Relaxed point defects in Ge3ScAlO9 (P-1)

Each is one defect in a periodic cell, named by the atoms that it adds and removes. Nearby atoms may have rearranged, and its site needn't be the most stable one. Unless it was free, the lattice is the bulk crystal's, which may come from another functional.

One O vacancy (Al8Ge24O71Sc8), relaxed in r2SCAN:
111
Lattice="-7.3539 1.9111 -7.5971 16.0194 4.5927 7.5768 5.6995 -4.5062 -8.1056" pbc="T T T"
Al 2.824 -2.093 -12.75
O 1.415 -1.034 -12.811
O -1.099 -1.247 -12.623
Sc 0.166 -1.907 -11.219
O 1.856 -1.582 -10.053
O 4.466 -1.877 -9.695
Ge 2.97 -3.002 -9.595
Ge 7.294 0.208 -9.62
Ge 1.862 0.182 -9.51
Ge -3.717 0.235 -9.401
O 8.87 0.189 -8.543
O 3.446 0.197 -8.42
O 6.144 -0.142 -8.188
Ge 5.692 -4.497 -8.117
O 0.706 -0.172 -8.061
Ge 4.606 -1.268 -7.988
Ge 8.961 1.928 -7.993
O 8.48 -2.37 -7.912
O 3.064 -2.389 -7.774
Ge -1.876 1.719 -7.773
O 5.758 -2.731 -7.553
O 10.537 1.9 -6.938
O 5.118 1.919 -6.838
O -0.245 1.893 -6.658
Ge 7.345 -2.718 -6.475
Ge 11.671 0.447 -6.515
O 13.252 1.503 -6.54
O -5.79 1.862 -6.548
O 10.174 -0.681 -6.416
Ge 6.235 0.463 -6.378
O 7.834 1.494 -6.421
O 4.725 -0.654 -6.278
O 2.431 1.459 -6.276
O -0.74 -0.654 -6.189
Ge 0.809 0.458 -6.231
O 12.764 -0.967 -6.039
O -3.088 1.379 -6.05
O 7.328 -0.961 -5.901
O 1.888 -0.985 -5.773
Al 13.426 2.466 -5.056
O 12.033 3.548 -5.098
O 6.608 3.523 -4.992
Sc 14.448 -0.614 -4.875
Al 8.01 2.452 -4.928
O 9.519 3.308 -4.925
Sc 9.027 -0.636 -4.766
Al 2.57 2.438 -4.795
O 4.097 3.243 -4.764
O 1.168 3.504 -4.842
O 16.703 0.837 -4.7
Sc 3.581 -0.629 -4.627
O 11.393 0.818 -4.605
O -1.36 3.247 -4.645
O 5.944 0.808 -4.491
O 0.441 0.781 -4.353
O 13.894 1.273 -3.757
O 8.52 1.217 -3.691
O 2.937 1.159 -3.555
O 15.721 -1.265 -3.469
Al 17.225 -0.402 -3.462
Sc 10.768 2.619 -3.513
O 10.301 -1.279 -3.352
O -2.474 1.153 -3.37
Sc 5.384 2.629 -3.352
O 13.21 -1.478 -3.27
Al 11.806 -0.42 -3.328
O 7.784 -1.51 -3.162
O 4.853 -1.261 -3.157
Al 6.385 -0.438 -3.234
Sc -0.076 2.627 -3.246
O 2.288 -1.528 -3.051
Al 0.904 -0.435 -3.094
O 7.079 2.996 -2.258
O 12.443 3.043 -2.339
O 1.596 2.96 -2.088
O 17.402 0.545 -1.96
O 15.034 2.809 -1.957
O 11.978 0.566 -1.852
Ge 13.557 1.62 -1.879
O 6.607 0.568 -1.812
Ge 8.159 1.554 -1.778
O 9.66 2.671 -1.848
O 4.199 2.627 -1.732
Ge 7.014 4.733 -1.666
O 20.11 0.14 -1.558
O 1.04 0.518 -1.6
Ge 2.669 1.532 -1.636
O 14.721 0.161 -1.437
O 9.292 0.1 -1.314
O 3.708 0.087 -1.211
O 8.603 4.749 -0.586
Ge 10.864 0.05 -0.258
O 11.31 4.387 -0.32
Ge 15.314 3.184 -0.23
O 5.883 4.334 -0.22
O 13.657 2.253 -0.066
Ge 9.752 3.272 -0.135
O 8.226 2.165 0.043
Ge 4.369 3.166 -0.007
O 16.402 1.792 0.161
O 10.932 1.811 0.301
O 5.497 1.683 0.398
Ge 17.983 1.835 1.256
Ge 12.511 1.827 1.392
Ge 7.069 1.78 1.48
Ge 11.359 5.01 1.512
O 9.869 3.885 1.567
O 12.442 3.56 1.984
Sc 14.143 3.957 3.079
O 15.422 3.303 4.477
O 12.928 3.034 4.694
